Relaxed crystal structures

ZnIn2Se4 (I-4), relaxed in PBE:
{"group": "I-4", "cell": {"a": 5.81, "c": 11.768}, "sites": [["Zn", "2a", 0, 0, 0], ["In", "2b", 0, 0, 0.5], ["In", "2c", 0, 0.5, 0.25], ["Se", "8g", 0.2183, 0.261, 0.8697]]}
